Relaxed surfaces of Cr5Se8 (C2/m)

Miller indices refer to the conventional cell with roughly a = 24.7 Å, b = 3.6 Å, c = 6.2 Å, beta = 104.5°. A slab's termination, or an adsorbate's site, needn't be the most stable one. Unless it was free, the lattice is the bulk crystal's, which may come from another functional.

A (100) slab (5 Cr and 8 Se atoms, net moment 14 μB), relaxed in r2SCAN+rVV10:
13
Lattice="3.6 0 0 0 6.2316 0 0 0 23.1163" pbc="T T F"
Se 0 2.07 7.109
Se 1.8 5.244 7.284
Cr 1.8 3.049 8.451
Cr 0 0.122 8.639
Se 1.8 1.108 10.12
Se 0 4.174 10.051
Cr 1.8 3.19 11.558
Se 1.8 5.272 12.997
Se 0 2.205 13.066
Cr 0 0.026 14.477
Cr 1.8 3.33 14.666
Se 1.8 1.136 15.832
Se 0 4.309 16.008

A (20-1) slab (10 Cr and 16 Se atoms, net moment 28 μB), relaxed in r2SCAN+rVV10:
26
Lattice="3.6 0 0 1.8 12.0244 0 0 0 30.5304" pbc="T T F"
Se 3.6 5.837 7.164
Cr 1.8 5.384 8.67
Se 3.6 3.997 9.824
Se 1.8 7.278 10.102
Cr 3.6 6.111 11.326
Se 1.8 1.401 11.599
Cr 3.6 3.13 12.219
Se 1.8 4.848 12.79
Se 3.6 7.804 13.139
Cr 3.6 0.343 13.188
Se 3.6 11.238 14.389
Cr 1.8 6.738 14.514
Se 3.6 2.282 14.644
Se 3.6 5.601 15.886
Cr 1.8 1.144 16.017
Se 1.8 8.669 16.142
Cr 3.6 7.539 17.342
Se 3.6 0.078 17.392
Se 1.8 3.034 17.74
Cr 3.6 4.752 18.311
Se 1.8 6.481 18.931
Cr 3.6 1.772 19.204
Se 1.8 0.604 20.428
Se 3.6 3.885 20.706
Cr 1.8 2.498 21.86
Se 3.6 2.045 23.366

A (001) slab (10 Cr and 16 Se atoms, net moment 28 μB), relaxed in r2SCAN+rVV10:
26
Lattice="3.6 0 0 1.8 12.0627 0 0 0 26.0517" pbc="T T F"
Se 3.6 4.991 7.078
Cr 1.8 3.758 8.069
Se 3.6 1.984 8.357
Se 3.6 10.912 8.566
Cr 1.8 9.198 9.395
Se 3.6 7.613 9.852
Cr 3.6 0.023 9.979
Se 1.8 4.629 10.272
Cr 3.6 3.025 10.733
Se 1.8 1.2 11.356
Se 1.8 10.128 11.636
Cr 3.6 8.456 12.244
Se 1.8 6.855 12.902
Se 3.6 3.56 13.15
Cr 1.8 1.959 13.808
Se 3.6 0.287 14.416
Se 3.6 9.215 14.695
Cr 1.8 7.39 15.319
Se 3.6 5.786 15.78
Cr 1.8 10.392 16.073
Se 1.8 2.802 16.199
Cr 3.6 1.217 16.657
Se 3.6 11.565 17.485
Se 1.8 8.431 17.695
Cr 3.6 6.657 17.983
Se 1.8 5.423 18.974

A (51-1) slab (20 Cr and 32 Se atoms, net moment 56 μB), relaxed in r2SCAN+rVV10:
52
Lattice="7.1967 0 0 0.0673 13.1811 0 0 0 25.7906" pbc="T T F"
Se 5.315 9.379 7.085
Se 1.94 9.456 7.141
Cr 3.578 7.616 7.522
Se 1.748 5.977 7.559
Se 5.495 6.04 7.647
Cr 0.064 7.861 7.641
Cr 3.697 10.141 8.817
Se 1.836 1.186 9.787
Se 5.406 1.281 9.786
Cr 1.742 6.059 10.021
Se 3.651 7.925 9.959
Se 7.237 7.999 10.021
Cr 5.521 6.129 10.148
Se 7.211 4.353 10.31
Se 5.466 11.141 10.294
Cr 7.246 12.968 10.323
Se 3.644 4.501 10.418
Se 1.901 11.099 10.377
Cr 3.727 12.981 10.466
Cr 1.876 8.816 11.55
Se 1.834 6.474 12.629
Cr 7.176 4.586 12.748
Se 5.458 6.465 12.665
Se 0.072 13.114 12.726
Se 3.64 0.015 12.829
Cr 3.687 4.68 12.926
Cr 5.433 11.423 12.865
Se 5.412 2.907 12.962
Cr 1.943 11.517 13.043
Se 1.85 2.989 13.064
Se 3.661 9.638 13.126
Se 0.089 9.629 13.161
Cr 0.047 7.287 14.241
Cr 5.392 3.121 15.324
Se 7.218 5.004 15.413
Se 5.475 11.602 15.372
Cr 1.873 3.135 15.467
Se 3.653 4.962 15.497
Se 1.908 11.75 15.481
Cr 3.599 9.974 15.643
Se 1.883 8.104 15.769
Se 5.468 8.177 15.831
Cr 0.181 10.043 15.769
Se 3.646 1.641 16.005
Se 0.019 1.736 16.004
Cr 5.422 5.962 16.973
Cr 1.858 8.242 18.15
Se 3.624 10.063 18.143
Se 0.174 10.126 18.232
Cr 5.541 8.487 18.269
Se 7.179 6.647 18.649
Se 3.804 6.724 18.705

A (311) slab (20 Cr and 32 Se atoms, net moment 56 μB), relaxed in r2SCAN+rVV10:
52
Lattice="7.1967 0 0 0.0608 13.216 0 0 0 28.5019" pbc="T T F"
Se 3.637 1.487 7.161
Se 0.068 1.309 7.257
Cr 5.393 1.153 8.725
Cr 1.902 1.327 8.771
Se 5.42 3.293 9.832
Se 1.863 3.457 9.811
Se 0.142 9.844 9.985
Se 3.518 9.76 10.012
Se 0.052 0.242 10.347
Se 3.608 0.188 10.257
Cr 1.896 11.628 10.309
Cr 3.58 2.519 11.355
Cr 0.101 2.712 11.359
Cr 5.459 9.419 11.595
Cr 1.785 9.168 11.733
Se 0.051 4.893 12.491
Se 3.62 4.736 12.563
Se 1.85 11.401 12.789
Se 5.432 11.504 12.763
Cr 0.02 0.013 12.895
Se 1.81 1.787 13.014
Se 5.427 1.809 13.042
Se 7.156 8.38 13.15
Se 3.693 8.46 13.135
Cr 1.739 4.085 14.08
Cr 5.521 4.211 14.082
Cr 7.132 10.484 14.42
Cr 3.717 10.61 14.422
Se 1.763 6.236 15.367
Se 5.497 6.315 15.352
Se 3.646 12.908 15.488
Se 7.226 12.887 15.46
Cr 5.376 1.467 15.607
Se 0.025 3.191 15.739
Se 3.606 3.295 15.713
Se 1.837 9.959 15.939
Se 5.406 9.802 16.011
Cr 3.672 5.528 16.769
Cr 7.194 5.276 16.906
Cr 5.355 11.984 17.143
Cr 1.876 12.176 17.147
Se 5.344 1.237 18.155
Se 1.788 1.291 18.245
Cr 3.561 3.067 18.193
Se 1.939 4.936 18.49
Se 5.315 4.851 18.516
Se 3.594 11.238 18.691
Se 7.233 11.402 18.67
Cr 3.494 0.152 19.731
Cr 0.003 0.326 19.777
Se 5.327 0.17 21.245
Se 1.82 13.208 21.34

A (111) slab (20 Cr and 32 Se atoms, net moment 56 μB), relaxed in r2SCAN+rVV10:
52
Lattice="7.1967 0 0 1.8616 12.0533 0 0 0 27.5886" pbc="T T F"
Se 5.451 3.423 7.12
Se 1.831 3.646 7.072
Cr 3.58 2.945 8.515
Cr 7.293 3.079 8.589
Se 3.521 10.231 8.667
Se 7.336 10.317 8.659
Cr 1.892 11.968 9.4
Se 1.808 1.644 9.782
Se 5.439 1.674 9.88
Se 3.617 4.762 10.104
Se 7.25 4.9 10.111
Cr 5.457 9.517 10.124
Cr 1.787 9.248 10.191
Cr 1.777 3.654 11.403
Se 7.157 8.136 11.386
Se 3.691 8.22 11.391
Cr 5.49 3.828 11.452
Se 1.851 11.158 11.755
Se 5.435 11.259 11.758
Cr 5.415 0.849 12.3
Se 7.205 2.538 12.836
Se 3.62 2.548 12.876
Se 1.816 5.494 13.124
Se 5.439 5.644 13.098
Cr 7.141 9.883 13.114
Cr 3.715 10.004 13.15
Cr 7.138 4.496 14.439
Cr 3.712 4.618 14.475
Se 5.413 8.857 14.491
Se 1.839 9.006 14.464
Se 7.232 11.953 14.713
Se 3.648 11.963 14.753
Cr 3.576 1.598 15.289
Se 5.417 3.241 15.83
Se 1.805 3.343 15.834
Cr 5.362 10.672 16.136
Se 7.161 6.281 16.198
Se 3.695 6.364 16.202
Cr 1.879 10.847 16.186
Cr 1.869 5.253 17.398
Cr 5.395 4.984 17.464
Se 3.603 9.601 17.477
Se 7.236 9.738 17.484
Se 3.552 0.773 17.709
Se 7.183 0.804 17.806
Cr 1.764 2.532 18.189
Se 3.517 4.183 18.93
Se 7.331 4.269 18.922
Cr 3.56 11.422 18.999
Cr 7.273 11.556 19.073
Se 1.825 10.854 20.517
Se 5.401 11.078 20.468

A (401) slab (15 Cr and 24 Se atoms, net moment 42 μB), relaxed in r2SCAN+rVV10:
39
Lattice="3.6 0 0 1.8 19.5025 0 0 0 27.5239" pbc="T T F"
Se 1.8 6.575 7.178
Cr 3.6 8.11 7.813
Se 1.8 9.983 8.198
Se 3.6 4.12 9.094
Cr 1.8 5.789 9.588
Cr 3.6 10.044 10.035
Se 3.6 12.594 9.976
Se 3.6 7.489 10.145
Se 1.8 1.46 10.827
Se 3.6 15.752 10.835
Cr 1.8 14.162 10.859
Cr 3.6 3.046 11.332
Se 1.8 10.098 11.852
Se 1.8 4.901 11.975
Cr 3.6 11.899 12.485
Se 1.8 18.602 12.78
Se 1.8 13.448 13.117
Cr 1.8 0.803 13.199
Se 3.6 7.542 13.687
Se 3.6 2.461 13.837
Cr 3.6 5.002 13.762
Cr 1.8 9.201 14.324
Se 3.6 16.057 14.407
Se 3.6 10.903 14.744
Cr 1.8 17.606 15.039
Se 1.8 5.102 15.549
Se 3.6 19.407 15.672
Cr 3.6 6.957 16.192
Se 1.8 8.543 16.697
Se 1.8 13.753 16.689
Cr 3.6 15.343 16.665
Se 3.6 2.514 17.379
Se 1.8 16.912 17.548
Cr 1.8 19.461 17.489
Cr 1.8 4.214 17.936
Se 3.6 5.883 18.43
Se 1.8 0.021 19.325
Cr 3.6 1.893 19.71
Se 1.8 3.428 20.346

A (101) slab (20 Cr and 32 Se atoms, net moment 56 μB), relaxed in r2SCAN+rVV10:
52
Lattice="3.6 0 0 0 26.4646 0 0 0 25.7325" pbc="T T F"
Se 0 8.431 7.017
Se 1.8 2.103 7.109
Cr 0 0.237 7.533
Se 0 5.216 7.603
Se 1.8 25.042 7.616
Cr 1.8 7.013 7.716
Cr 0 2.938 8.744
Se 0 13.953 9.794
Se 1.8 20.297 9.755
Se 0 0.658 9.917
Cr 0 5.707 10.149
Se 1.8 7.378 10.056
Cr 1.8 25.354 10.124
Cr 1.8 12.087 10.211
Se 1.8 3.788 10.35
Se 0 10.438 10.301
Se 1.8 17.066 10.309
Cr 0 18.861 10.436
Se 0 23.638 10.39
Cr 1.8 14.777 11.431
Se 0 5.697 12.625
Se 1.8 12.493 12.601
Se 1.8 25.583 12.683
Cr 0 10.728 12.823
Se 0 19.167 12.789
Cr 1.8 3.989 12.909
Cr 1.8 17.508 12.869
Se 1.8 22.015 12.944
Cr 0 23.674 12.864
Se 0 15.599 13.05
Se 0 2.224 13.131
Se 1.8 9.02 13.107
Cr 0 26.404 14.301
Se 1.8 17.544 15.343
Cr 1.8 22.32 15.296
Se 1.8 4.279 15.431
Se 0 10.929 15.383
Se 0 24.116 15.424
Cr 0 2.63 15.522
Cr 1.8 9.01 15.584
Cr 0 15.828 15.608
Se 0 7.339 15.677
Se 1.8 14.059 15.816
Se 1.8 0.764 15.939
Se 0 20.885 15.977
Cr 1.8 11.779 16.989
Cr 0 7.704 18.017
Se 1.8 9.501 18.13
Se 0 16.14 18.117
Cr 1.8 14.48 18.199
Se 0 12.614 18.624
Se 1.8 6.286 18.715

A (11-1) slab (20 Cr and 32 Se atoms, net moment 56 μB), relaxed in r2SCAN+rVV10:
52
Lattice="7.1967 0 0 -3.5343 11.6333 0 0 0 25.7291" pbc="T T F"
Se 5.438 4.127 7.142
Se 1.821 4.289 7.149
Se -1.875 10.097 7.097
Se 1.944 10.179 7.11
Cr 3.58 3.154 8.274
Cr 3.59 8.732 8.298
Cr 0.063 9.007 8.299
Cr -3.503 11.579 8.269
Cr 0.076 3.224 8.374
Se 1.808 1.518 9.094
Se 1.762 7.33 9.125
Se 5.431 1.514 9.195
Se -1.702 7.415 9.173
Se 3.608 4.416 10.318
Se 0.046 4.521 10.349
Se 3.652 10.16 10.314
Se 0.039 10.258 10.337
Cr 1.772 2.976 11.23
Cr 5.411 0.056 11.312
Cr 5.48 3.13 11.32
Cr 1.75 8.566 11.265
Cr -1.678 8.682 11.344
Se 0.003 1.523 12.307
Se 0.022 7.226 12.342
Se 3.641 7.377 12.347
Se 3.62 1.528 12.35
Se 1.815 4.286 13.382
Se 5.435 4.437 13.387
Se -1.743 10.14 13.422
Se 1.837 10.135 13.379
Cr -0.062 2.981 14.385
Cr -0.024 8.533 14.409
Cr 0.046 11.607 14.417
Cr 3.707 3.097 14.464
Cr 3.684 8.687 14.499
Se 5.418 1.405 15.392
Se 1.805 1.503 15.415
Se -1.786 7.142 15.38
Se 1.848 7.247 15.411
Se 0.026 10.149 16.534
Se -0.037 4.248 16.556
Se 3.695 4.333 16.604
Se 3.649 10.145 16.636
Cr 5.394 2.656 17.43
Cr 1.866 2.931 17.432
Cr -1.816 8.439 17.355
Cr 1.763 0.084 17.46
Cr 1.877 8.509 17.455
Se 3.513 1.484 18.619
Se 0.135 1.566 18.632
Se 3.636 7.374 18.581
Se 0.019 7.536 18.587
